Relaxed structures from a DFT study of these cases:
- (cyclopentadienyl)tris(dimethylamido)hafnium adsorbed on a full inhibitor layer of butyl(dimethylamino)dimethylsilane (bound by SiMe2(nBu)(NMe2) → SiC8H20N* + ½ H2; 1.3 per nm²) on bare Cu(111)
- the reaction HfCp(NMe2)3 → C11H22HfN3* + H* (by C-H scission; HfCp(NMe2)3 = (cyclopentadienyl)tris(dimethylamido)hafnium) at a full inhibitor layer of butyl(dimethylamino)dimethylsilane (bound by SiMe2(nBu)(NMe2) → SiC8H20N* + ½ H2; 1.3 per nm²) on bare Cu(111)
- the reaction HfCp(NMe2)3 → Hf(C5H5)(NMe2)2* + NMe2* (HfCp(NMe2)3 = (cyclopentadienyl)tris(dimethylamido)hafnium) at a full inhibitor layer of butyl(dimethylamino)dimethylsilane (bound by SiMe2(nBu)(NMe2) → SiC8H20N* + ½ H2; 1.3 per nm²) on bare Cu(111)
- the reaction [C8H20NSi]* + HfCp(NMe2)3 → NMe2* + [C8H20NSi]Hf(C5H5)(NMe2)2* (HfCp(NMe2)3 = (cyclopentadienyl)tris(dimethylamido)hafnium) at a full inhibitor layer of butyl(dimethylamino)dimethylsilane (bound by SiMe2(nBu)(NMe2) → SiC8H20N* + ½ H2; 1.3 per nm²) on bare Cu(111)
- (cyclopentadienyl)tris(dimethylamido)hafnium adsorbed on a full inhibitor layer of butyl(dimethylamino)dimethylsilane (bound by SiMe2(nBu)(NMe2) → SiC8H20N* + ½ H2; 1.3 per nm²), less one molecule per cell, on bare Cu(111)
- the reaction HfCp(NMe2)3 → C11H22HfN3* + H* (by C-H scission; HfCp(NMe2)3 = (cyclopentadienyl)tris(dimethylamido)hafnium) at a full inhibitor layer of butyl(dimethylamino)dimethylsilane (bound by SiMe2(nBu)(NMe2) → SiC8H20N* + ½ H2; 1.3 per nm²), less one molecule per cell, on bare Cu(111)
- the reaction HfCp(NMe2)3 → Hf(C5H5)(NMe2)2* + NMe2* (HfCp(NMe2)3 = (cyclopentadienyl)tris(dimethylamido)hafnium) at a full inhibitor layer of butyl(dimethylamino)dimethylsilane (bound by SiMe2(nBu)(NMe2) → SiC8H20N* + ½ H2; 1.3 per nm²), less one molecule per cell, on bare Cu(111)
- the reaction [C8H20NSi]* + HfCp(NMe2)3 → NMe2* + [C8H20NSi]Hf(C5H5)(NMe2)2* (HfCp(NMe2)3 = (cyclopentadienyl)tris(dimethylamido)hafnium) at a full inhibitor layer of butyl(dimethylamino)dimethylsilane (bound by SiMe2(nBu)(NMe2) → SiC8H20N* + ½ H2; 1.3 per nm²), less one molecule per cell, on bare Cu(111)

They can include metastable forms and reference structures, such as a clean host or a free molecule. Learned potentials proposed many of the starting structures, and made any amorphous part.

A slab (C19Cu108H43HfN4Si), relaxed in r2SCAN+rVV10 with the first 54 atoms held:
176
Lattice="13.0813 0 0 -6.5407 11.3288 0 0 0 27.5" pbc="T T F"
Cu 2.907 0 6
Cu 7.267 0 6
Cu 11.628 0 6
Cu 0.727 1.259 6
Cu 5.087 1.259 6
Cu 9.448 1.259 6
Cu -1.454 2.518 6
Cu 2.907 2.518 6
Cu 7.267 2.518 6
Cu 0.727 3.776 6
Cu 5.087 3.776 6
Cu 9.448 3.776 6
Cu -1.454 5.035 6
Cu 2.907 5.035 6
Cu 7.267 5.035 6
Cu -3.634 6.294 6
Cu 0.727 6.294 6
Cu 5.087 6.294 6
Cu -1.454 7.553 6
Cu 2.907 7.553 6
Cu 7.267 7.553 6
Cu -3.634 8.811 6
Cu 0.727 8.811 6
Cu 5.087 8.811 6
Cu -5.814 10.07 6
Cu -1.453 10.07 6
Cu 2.907 10.07 6
Cu 1.454 0 8.055
Cu 5.814 0 8.055
Cu 10.174 0 8.055
Cu -0.727 1.259 8.055
Cu 3.634 1.259 8.055
Cu 7.994 1.259 8.055
Cu 1.454 2.518 8.055
Cu 5.814 2.518 8.055
Cu 10.174 2.518 8.055
Cu -0.727 3.776 8.055
Cu 3.634 3.776 8.055
Cu 7.994 3.776 8.055
Cu -2.907 5.035 8.055
Cu 1.454 5.035 8.055
Cu 5.814 5.035 8.055
Cu -0.727 6.294 8.055
Cu 3.634 6.294 8.055
Cu 7.994 6.294 8.055
Cu -2.907 7.553 8.055
Cu 1.454 7.553 8.055
Cu 5.814 7.553 8.055
Cu -5.087 8.811 8.055
Cu -0.727 8.811 8.055
Cu 3.634 8.811 8.055
Cu -2.907 10.07 8.055
Cu 1.454 10.07 8.055
Cu 5.814 10.07 8.055
Cu 2.175 1.248 10.096
Cu 6.533 1.243 10.094
Cu 10.891 1.247 10.088
Cu -0.005 2.506 10.084
Cu 4.352 2.508 10.104
Cu 8.716 2.506 10.084
Cu -2.169 3.795 10.127
Cu 2.177 3.767 10.093
Cu 6.534 3.76 10.091
Cu -0.014 5.029 10.1
Cu 4.357 5.022 10.097
Cu 8.727 5.044 10.133
Cu -2.209 6.281 10.148
Cu 2.156 6.282 10.118
Cu 6.529 6.283 10.089
Cu -0.008 7.535 10.097
Cu 4.353 7.543 10.092
Cu 8.722 7.517 10.14
Cu -2.18 8.781 10.115
Cu 2.179 8.798 10.091
Cu 6.533 8.803 10.088
Cu -4.371 10.055 10.086
Cu -0.007 10.058 10.088
Cu 4.354 10.057 10.098
Cu -2.191 11.317 10.086
Cu 2.174 11.314 10.095
Cu 6.531 11.319 10.094
Cu 0.718 1.227 12.132
Cu 5.079 1.234 12.127
Cu 9.439 1.234 12.127
Cu 2.899 2.492 12.148
Cu 7.259 2.494 12.124
Cu 11.629 2.494 12.102
Cu 0.735 3.724 12.101
Cu 9.434 3.736 12.102
Cu 5.07 3.753 12.146
Cu 2.9 5.015 12.128
Cu 7.221 5.006 12.102
Cu 5.066 6.285 12.131
Cu 2.9 7.54 12.138
Cu 7.214 7.551 12.112
Cu -3.65 8.815 12.112
Cu 0.745 8.825 12.109
Cu 5.067 8.802 12.144
Cu -1.458 10.061 12.114
Cu 2.903 10.058 12.142
Cu 7.25 10.054 12.13
Cu -3.647 11.313 12.122
Cu 0.72 11.317 12.133
Cu 5.076 11.313 12.133
Cu -1.443 5.044 12.227
Cu 0.737 6.266 12.175
Cu -1.445 7.555 12.16
Cu 9.375 6.271 12.358
C -0.883 6.185 13.907
H -0.958 7.28 14.107
H 5.07 3.774 14.331
H 0.114 5.929 14.303
H 10.177 3.282 14.37
H 2.77 2.762 14.478
H -0.421 3.007 14.617
N 9.346 6.262 14.572
H 8.327 8.118 14.6
H -0.974 10.462 14.595
H 11.144 1.038 14.747
H 8.182 4.492 14.704
H 7.258 5.999 14.724
H -2.997 8.253 14.732
H 3.044 0.002 14.793
H 7.098 0.716 14.882
H 0.533 0.654 15.002
C -3.86 7.66 15.038
Si -2.165 5.539 15.098
C 8.177 5.517 15.077
H 8.297 1.946 15.241
C 10.701 3.688 15.25
C 5.076 3.774 15.45
C -1.103 2.876 15.473
C -1.582 10.436 15.492
C 11.68 1.389 15.641
C 2.893 2.851 15.582
C -2.917 10.895 15.597
C 7.773 1.074 15.665
H 4.692 4.762 15.749
H 8.534 0.295 15.836
C -0.155 0.546 15.849
H 6.114 3.678 15.769
H 2.5 3.843 15.853
H 6.146 10.813 15.94
H 2.257 2.093 16.041
N 4.271 2.701 15.975
H 10.023 3.522 16.097
H -3.944 7.713 16.131
H 8.152 5.502 16.177
H -0.56 3.244 16.353
H 10.987 1.255 16.48
H 0.374 0.856 16.756
C -1.771 6.163 16.822
H -1.602 7.24 16.85
C -1.185 9.943 16.757
N 7.051 1.423 16.872
C -3.347 10.684 16.925
Hf 5.045 1.128 17.038
H -0.213 9.54 17.001
H -0.863 5.673 17.184
H -4.318 10.933 17.328
H 8.425 2.886 17.528
H -2.572 5.926 17.529
C -2.276 10.1 17.646
C 7.944 1.958 17.876
H 8.754 1.252 18.119
H 3.615 3.476 18.518
H -2.294 9.823 18.689
H 7.4 2.189 18.792
N 4.711 1.744 18.948
C 3.941 2.892 19.379
H 5.789 0.127 19.761
H 3.05 2.593 19.953
H 4.537 3.548 20.032
C 5.16 0.963 20.082
H 4.32 0.549 20.662
H 5.761 1.573 20.772

A slab (C19Cu108H43HfN4Si), relaxed in r2SCAN+rVV10 with the first 54 atoms held:
176
Lattice="13.0813 0 0 -6.5407 11.3288 0 0 0 27.5" pbc="T T F"
Cu 2.907 0 6
Cu 7.267 0 6
Cu 11.628 0 6
Cu 0.727 1.259 6
Cu 5.087 1.259 6
Cu 9.448 1.259 6
Cu -1.454 2.518 6
Cu 2.907 2.518 6
Cu 7.267 2.518 6
Cu 0.727 3.776 6
Cu 5.087 3.776 6
Cu 9.448 3.776 6
Cu -1.454 5.035 6
Cu 2.907 5.035 6
Cu 7.267 5.035 6
Cu -3.634 6.294 6
Cu 0.727 6.294 6
Cu 5.087 6.294 6
Cu -1.454 7.553 6
Cu 2.907 7.553 6
Cu 7.267 7.553 6
Cu -3.634 8.811 6
Cu 0.727 8.811 6
Cu 5.087 8.811 6
Cu -5.814 10.07 6
Cu -1.453 10.07 6
Cu 2.907 10.07 6
Cu 1.454 0 8.055
Cu 5.814 0 8.055
Cu 10.174 0 8.055
Cu -0.727 1.259 8.055
Cu 3.634 1.259 8.055
Cu 7.994 1.259 8.055
Cu 1.454 2.518 8.055
Cu 5.814 2.518 8.055
Cu 10.174 2.518 8.055
Cu -0.727 3.776 8.055
Cu 3.634 3.776 8.055
Cu 7.994 3.776 8.055
Cu -2.907 5.035 8.055
Cu 1.454 5.035 8.055
Cu 5.814 5.035 8.055
Cu -0.727 6.294 8.055
Cu 3.634 6.294 8.055
Cu 7.994 6.294 8.055
Cu -2.907 7.553 8.055
Cu 1.454 7.553 8.055
Cu 5.814 7.553 8.055
Cu -5.087 8.811 8.055
Cu -0.727 8.811 8.055
Cu 3.634 8.811 8.055
Cu -2.907 10.07 8.055
Cu 1.454 10.07 8.055
Cu 5.814 10.07 8.055
Cu 2.174 1.247 10.095
Cu 6.532 1.242 10.094
Cu 10.889 1.246 10.089
Cu -0.006 2.505 10.083
Cu 4.351 2.508 10.105
Cu 8.715 2.505 10.085
Cu -2.169 3.794 10.127
Cu 2.177 3.766 10.094
Cu 6.533 3.758 10.091
Cu -0.014 5.028 10.1
Cu 4.357 5.02 10.099
Cu 8.726 5.041 10.132
Cu -2.21 6.279 10.147
Cu 2.156 6.281 10.12
Cu 6.529 6.281 10.088
Cu -0.009 7.534 10.097
Cu 4.352 7.541 10.092
Cu 8.722 7.515 10.14
Cu -2.181 8.779 10.114
Cu 2.179 8.797 10.09
Cu 6.533 8.801 10.088
Cu -4.372 10.054 10.087
Cu -0.007 10.058 10.087
Cu 4.353 10.055 10.098
Cu -2.192 11.316 10.086
Cu 2.173 11.313 10.096
Cu 6.53 11.317 10.094
Cu 0.714 1.224 12.128
Cu 5.078 1.232 12.126
Cu 9.435 1.233 12.132
Cu 2.895 2.489 12.148
Cu 7.257 2.491 12.128
Cu 11.627 2.492 12.1
Cu 0.735 3.723 12.1
Cu 9.434 3.733 12.103
Cu 5.07 3.751 12.149
Cu 2.901 5.013 12.131
Cu 7.221 5.006 12.1
Cu 5.065 6.284 12.131
Cu 2.9 7.538 12.138
Cu 7.215 7.549 12.112
Cu -3.651 8.812 12.112
Cu 0.745 8.823 12.107
Cu 5.066 8.8 12.143
Cu -1.46 10.059 12.111
Cu 2.902 10.056 12.142
Cu 7.248 10.052 12.13
Cu -3.65 11.312 12.122
Cu 0.719 11.316 12.134
Cu 5.072 11.311 12.134
Cu -1.442 5.042 12.227
Cu 0.737 6.265 12.174
Cu -1.446 7.552 12.158
Cu 9.377 6.267 12.357
C -0.875 6.183 13.906
H -0.959 7.278 14.105
H 5.088 3.765 14.29
H 0.124 5.936 14.305
H 10.197 3.257 14.382
H 2.788 2.764 14.451
H -1.026 10.517 14.472
H -0.395 3.006 14.577
N 9.356 6.242 14.569
H 8.322 8.088 14.601
H 8.215 4.458 14.707
H 7.27 5.953 14.704
H -3.003 8.238 14.738
H 2.993 0.01 14.804
H 11.183 1.028 14.753
H 0.583 0.668 14.937
C -3.863 7.637 15.04
H 7.454 0.06 15.149
Si -2.151 5.526 15.097
C 8.192 5.487 15.069
H 8.424 1.527 15.171
C 10.734 3.672 15.25
C -1.057 2.873 15.449
C 5.114 3.752 15.41
C -1.594 10.449 15.393
C 11.744 1.385 15.629
C 2.92 2.864 15.555
C -2.927 10.89 15.569
H 6.158 3.627 15.701
H 4.761 4.746 15.727
C -0.081 0.549 15.801
C 7.976 0.75 15.813
H 2.545 3.865 15.817
N 4.297 2.693 15.939
H 6.228 10.813 15.887
H 2.273 2.121 16.024
H 10.076 3.498 16.111
H -3.951 7.684 16.133
H 8.158 5.481 16.169
H 8.809 0.206 16.284
H -0.497 3.251 16.314
H 11.077 1.248 16.489
C -1.131 9.931 16.626
H 0.469 0.853 16.696
N 7.084 1.325 16.799
C -1.768 6.152 16.822
H -1.594 7.229 16.849
H -0.144 9.535 16.815
C -3.289 10.649 16.914
Hf 5.064 1.101 16.981
H 8.214 3.088 17.105
H -0.866 5.658 17.195
H -4.24 10.883 17.371
H -2.578 5.921 17.521
C -2.179 10.059 17.569
C 7.813 2.231 17.668
H 8.672 1.728 18.14
H 7.165 2.623 18.453
H 3.458 3.339 18.51
H -2.141 9.766 18.608
N 4.737 1.727 18.893
C 3.864 2.783 19.356
H 6.002 0.222 19.642
H 3.022 2.39 19.948
C 5.306 0.988 20
H 4.403 3.493 20.002
H 4.538 0.486 20.609
H 5.873 1.649 20.672

A slab (C19Cu108H43HfN4Si), relaxed in r2SCAN+rVV10 with the first 54 atoms held:
176
Lattice="13.0813 0 0 -6.5407 11.3288 0 0 0 27.5" pbc="T T F"
Cu 2.907 0 6
Cu 7.267 0 6
Cu 11.628 0 6
Cu 0.727 1.259 6
Cu 5.087 1.259 6
Cu 9.448 1.259 6
Cu -1.454 2.518 6
Cu 2.907 2.518 6
Cu 7.267 2.518 6
Cu 0.727 3.776 6
Cu 5.087 3.776 6
Cu 9.448 3.776 6
Cu -1.454 5.035 6
Cu 2.907 5.035 6
Cu 7.267 5.035 6
Cu -3.634 6.294 6
Cu 0.727 6.294 6
Cu 5.087 6.294 6
Cu -1.454 7.553 6
Cu 2.907 7.553 6
Cu 7.267 7.553 6
Cu -3.634 8.811 6
Cu 0.727 8.811 6
Cu 5.087 8.811 6
Cu -5.814 10.07 6
Cu -1.453 10.07 6
Cu 2.907 10.07 6
Cu 1.454 0 8.055
Cu 5.814 0 8.055
Cu 10.174 0 8.055
Cu -0.727 1.259 8.055
Cu 3.634 1.259 8.055
Cu 7.994 1.259 8.055
Cu 1.454 2.518 8.055
Cu 5.814 2.518 8.055
Cu 10.174 2.518 8.055
Cu -0.727 3.776 8.055
Cu 3.634 3.776 8.055
Cu 7.994 3.776 8.055
Cu -2.907 5.035 8.055
Cu 1.454 5.035 8.055
Cu 5.814 5.035 8.055
Cu -0.727 6.294 8.055
Cu 3.634 6.294 8.055
Cu 7.994 6.294 8.055
Cu -2.907 7.553 8.055
Cu 1.454 7.553 8.055
Cu 5.814 7.553 8.055
Cu -5.087 8.811 8.055
Cu -0.727 8.811 8.055
Cu 3.634 8.811 8.055
Cu -2.907 10.07 8.055
Cu 1.454 10.07 8.055
Cu 5.814 10.07 8.055
Cu 2.177 1.248 10.088
Cu 6.54 1.224 10.124
Cu 10.89 1.248 10.077
Cu -0.007 2.506 10.085
Cu 4.361 2.501 10.094
Cu 8.723 2.492 10.098
Cu -2.172 3.792 10.131
Cu 2.177 3.765 10.092
Cu 6.536 3.756 10.08
Cu -0.02 5.027 10.103
Cu 4.353 5.022 10.092
Cu 8.722 5.044 10.132
Cu -2.212 6.273 10.148
Cu 2.155 6.275 10.113
Cu 6.526 6.277 10.089
Cu -0.007 7.533 10.09
Cu 4.351 7.536 10.09
Cu 8.72 7.519 10.128
Cu -2.175 8.783 10.101
Cu 2.187 8.809 10.105
Cu 6.531 8.803 10.082
Cu -4.369 10.059 10.078
Cu 0.003 10.072 10.11
Cu 4.351 10.056 10.083
Cu -2.185 11.315 10.092
Cu 2.152 11.312 10.112
Cu 6.515 11.319 10.109
Cu 0.722 1.234 12.122
Cu 5.06 1.243 12.142
Cu 9.454 1.247 12.148
Cu -1.437 2.513 12.104
Cu 2.903 2.499 12.133
Cu 7.256 2.505 12.108
Cu 0.744 3.732 12.102
Cu 9.431 3.748 12.108
Cu 5.071 3.751 12.126
Cu 2.908 5.012 12.138
Cu 7.222 5.005 12.109
Cu 5.065 6.266 12.139
Cu 2.898 7.529 12.134
Cu 7.215 7.546 12.101
Cu -1.446 7.553 12.132
Cu -3.653 8.818 12.088
Cu 0.74 8.813 12.098
Cu 5.079 8.774 12.124
Cu -1.473 10.052 12.111
Cu 7.252 10.052 12.115
Cu -3.646 11.315 12.121
Cu -1.447 5.045 12.248
Cu 0.735 6.265 12.166
Cu 2.915 10.045 12.159
Cu 5.091 11.311 12.17
Cu 9.377 6.296 12.344
Cu 0.687 11.321 12.358
H 3.655 11.302 13.077
C -0.908 5.982 14.002
H -0.771 7.068 14.162
H -0.908 9.349 14.33
H 9.69 3.437 14.45
H 0.016 5.537 14.402
H -4.534 8.44 14.53
H 1.732 10.55 14.543
H -4.226 11.204 14.463
C 0.96 11.322 14.507
H 7.905 0.996 14.593
H 1.765 2.232 14.627
H -1.035 2.737 14.629
H 7.078 2.888 14.645
N 9.323 6.478 14.577
H -2.773 8.35 14.62
H 7.907 4.917 14.725
H 7.221 6.541 14.734
H 12.596 0.305 15.013
C -3.696 7.892 14.977
H 10.205 1.091 15.062
H 4.701 3.978 15.053
Si -2.311 5.563 15.142
C 8.056 5.93 15.091
C 10.278 3.768 15.322
C -0.482 9.662 15.312
N -0.154 11.067 15.265
C 11.423 2.78 15.537
H 0.411 9.044 15.472
C -3.852 11.262 15.503
C 2.199 2.264 15.642
C 6.595 2.973 15.611
H -3.076 10.493 15.601
N 3.215 1.253 15.803
C 10.912 1.377 15.849
H 2.607 3.263 15.796
C 5.332 3.559 15.826
C 12.01 0.33 15.939
H -3.755 8.007 16.069
H -1.206 9.452 16.1
H 5.058 10.658 16.091
H 9.59 3.724 16.177
H 8.03 5.918 16.191
H -4.68 10.983 16.17
H 1.371 2.111 16.348
H -0.993 3.119 16.343
Hf 5.14 1.089 16.385
H 12.694 0.543 16.765
H 10.341 1.403 16.786
C 7.093 2.518 16.858
C -1.891 6.158 16.879
H -1.508 7.18 16.893
H 8.032 2.006 17.016
C 5.033 3.453 17.205
H -1.112 5.515 17.299
H -2.753 6.106 17.55
H 4.126 3.785 17.687
C 6.127 2.819 17.848
N -1.631 11.224 18.019
H 0.452 10.926 18.088
H 2.838 0.034 18.3
C -0.444 10.72 18.681
H -0.498 9.63 18.819
C -2.821 10.957 18.796
H 6.199 2.587 18.9
H -2.971 9.875 18.936
H -0.304 11.169 19.677
H 3.781 0.075 19.8

A slab (C19Cu108H43HfN4Si), relaxed in r2SCAN+rVV10 with the first 54 atoms held:
176
Lattice="13.0813 0 0 -6.5407 11.3288 0 0 0 27.5" pbc="T T F"
Cu 2.907 0 6
Cu 7.267 0 6
Cu 11.628 0 6
Cu 0.727 1.259 6
Cu 5.087 1.259 6
Cu 9.448 1.259 6
Cu -1.454 2.518 6
Cu 2.907 2.518 6
Cu 7.267 2.518 6
Cu 0.727 3.776 6
Cu 5.087 3.776 6
Cu 9.448 3.776 6
Cu -1.454 5.035 6
Cu 2.907 5.035 6
Cu 7.267 5.035 6
Cu -3.634 6.294 6
Cu 0.727 6.294 6
Cu 5.087 6.294 6
Cu -1.454 7.553 6
Cu 2.907 7.553 6
Cu 7.267 7.553 6
Cu -3.634 8.811 6
Cu 0.727 8.811 6
Cu 5.087 8.811 6
Cu -5.814 10.07 6
Cu -1.453 10.07 6
Cu 2.907 10.07 6
Cu 1.454 0 8.055
Cu 5.814 0 8.055
Cu 10.174 0 8.055
Cu -0.727 1.259 8.055
Cu 3.634 1.259 8.055
Cu 7.994 1.259 8.055
Cu 1.454 2.518 8.055
Cu 5.814 2.518 8.055
Cu 10.174 2.518 8.055
Cu -0.727 3.776 8.055
Cu 3.634 3.776 8.055
Cu 7.994 3.776 8.055
Cu -2.907 5.035 8.055
Cu 1.454 5.035 8.055
Cu 5.814 5.035 8.055
Cu -0.727 6.294 8.055
Cu 3.634 6.294 8.055
Cu 7.994 6.294 8.055
Cu -2.907 7.553 8.055
Cu 1.454 7.553 8.055
Cu 5.814 7.553 8.055
Cu -5.087 8.811 8.055
Cu -0.727 8.811 8.055
Cu 3.634 8.811 8.055
Cu -2.907 10.07 8.055
Cu 1.454 10.07 8.055
Cu 5.814 10.07 8.055
Cu 6.537 1.236 10.104
Cu 10.887 1.241 10.083
Cu 2.175 1.251 10.088
Cu -0.003 2.51 10.089
Cu 4.365 2.491 10.116
Cu 8.717 2.504 10.078
Cu -2.169 3.785 10.122
Cu 2.174 3.773 10.095
Cu 6.537 3.762 10.087
Cu -0.011 5.028 10.096
Cu 4.355 5.026 10.089
Cu 8.726 5.039 10.136
Cu -2.201 6.265 10.144
Cu 2.154 6.278 10.128
Cu 6.53 6.28 10.096
Cu -0.004 7.529 10.09
Cu 4.353 7.538 10.098
Cu 8.727 7.51 10.133
Cu -2.183 8.819 10.095
Cu 2.18 8.796 10.087
Cu 6.534 8.794 10.091
Cu -4.376 10.056 10.082
Cu -0.004 10.063 10.094
Cu 4.348 10.054 10.099
Cu -2.191 11.322 10.083
Cu 2.149 11.31 10.117
Cu 6.53 11.315 10.093
Cu 0.712 1.233 12.127
Cu 9.434 1.234 12.121
Cu 2.903 2.502 12.131
Cu 7.273 2.52 12.11
Cu 11.623 2.469 12.097
Cu 0.743 3.731 12.115
Cu 9.445 3.737 12.104
Cu 5.08 3.76 12.13
Cu 2.918 5.014 12.137
Cu 7.243 5.016 12.122
Cu 5.078 6.275 12.142
Cu 2.902 7.53 12.142
Cu 7.24 7.54 12.124
Cu -1.465 7.599 12.071
Cu -3.656 8.814 12.096
Cu 0.742 8.789 12.1
Cu 5.065 8.792 12.144
Cu 7.241 10.046 12.131
Cu 2.89 10.053 12.14
Cu -3.676 11.317 12.102
Cu 5.074 11.301 12.128
Cu 5.076 1.256 12.189
Cu -1.408 5.014 12.227
Cu 0.711 6.27 12.197
Cu -1.465 10.075 12.154
Cu 9.452 6.262 12.348
Cu 0.733 11.317 12.268
H 5.714 0.003 13.134
C -0.519 5.47 14.026
H -0.08 6.457 14.255
H 9.978 3.141 14.437
H 0.211 4.732 14.39
H -3.612 10.847 14.409
H -0.272 8.973 14.518
H 2.251 1.864 14.563
H -0.668 2.554 14.642
N -3.408 6.25 14.594
H -2.304 8.052 14.63
H -4.058 8.257 14.581
H 10.748 0.772 14.716
H 7.56 2.565 14.702
H 2.369 10.192 14.696
H 8.491 0.669 14.813
H 8.188 4.759 14.777
H 7.583 6.413 14.825
C 1.634 10.968 14.899
H 0.061 0.136 15.012
H 5.137 3.601 14.974
C -3.248 7.652 15.008
Si -1.994 5.255 15.13
C 8.399 5.758 15.149
C 10.564 3.464 15.313
C -1.349 2.492 15.506
C 0.166 9.255 15.495
N 0.487 10.674 15.465
C -3.307 10.925 15.469
C 11.283 1.041 15.639
C 2.64 1.914 15.596
C 7.03 2.662 15.643
H 1.063 8.645 15.639
H -2.495 10.191 15.606
C 12.431 0.065 15.842
N 3.679 0.935 15.801
H 3.012 2.923 15.761
C 5.745 3.221 15.786
H 5.537 10.36 15.875
H -3.276 7.76 16.103
H -4.151 10.596 16.092
H 9.886 3.404 16.173
H 8.411 5.737 16.25
H 1.789 1.735 16.268
H -0.551 9.048 16.29
Hf 5.586 0.773 16.396
H -0.755 2.776 16.385
H 10.561 0.952 16.461
H -0.113 0.272 16.772
C 7.479 2.249 16.925
C -1.555 5.827 16.874
H -1.107 6.822 16.896
H 8.424 1.774 17.145
C 5.383 3.139 17.153
H -0.823 5.134 17.297
H -2.424 5.831 17.539
H 4.447 3.46 17.585
C 6.461 2.548 17.861
N -1.198 10.948 18.054
H -3.29 10.892 18.186
H 0.894 10.859 18.302
C -2.412 10.565 18.741
C -0.026 10.574 18.821
H 6.49 2.346 18.92
H -2.47 9.473 18.869
H 0.015 9.487 18.979
H -2.462 11.009 19.747
H -0.015 11.049 19.814
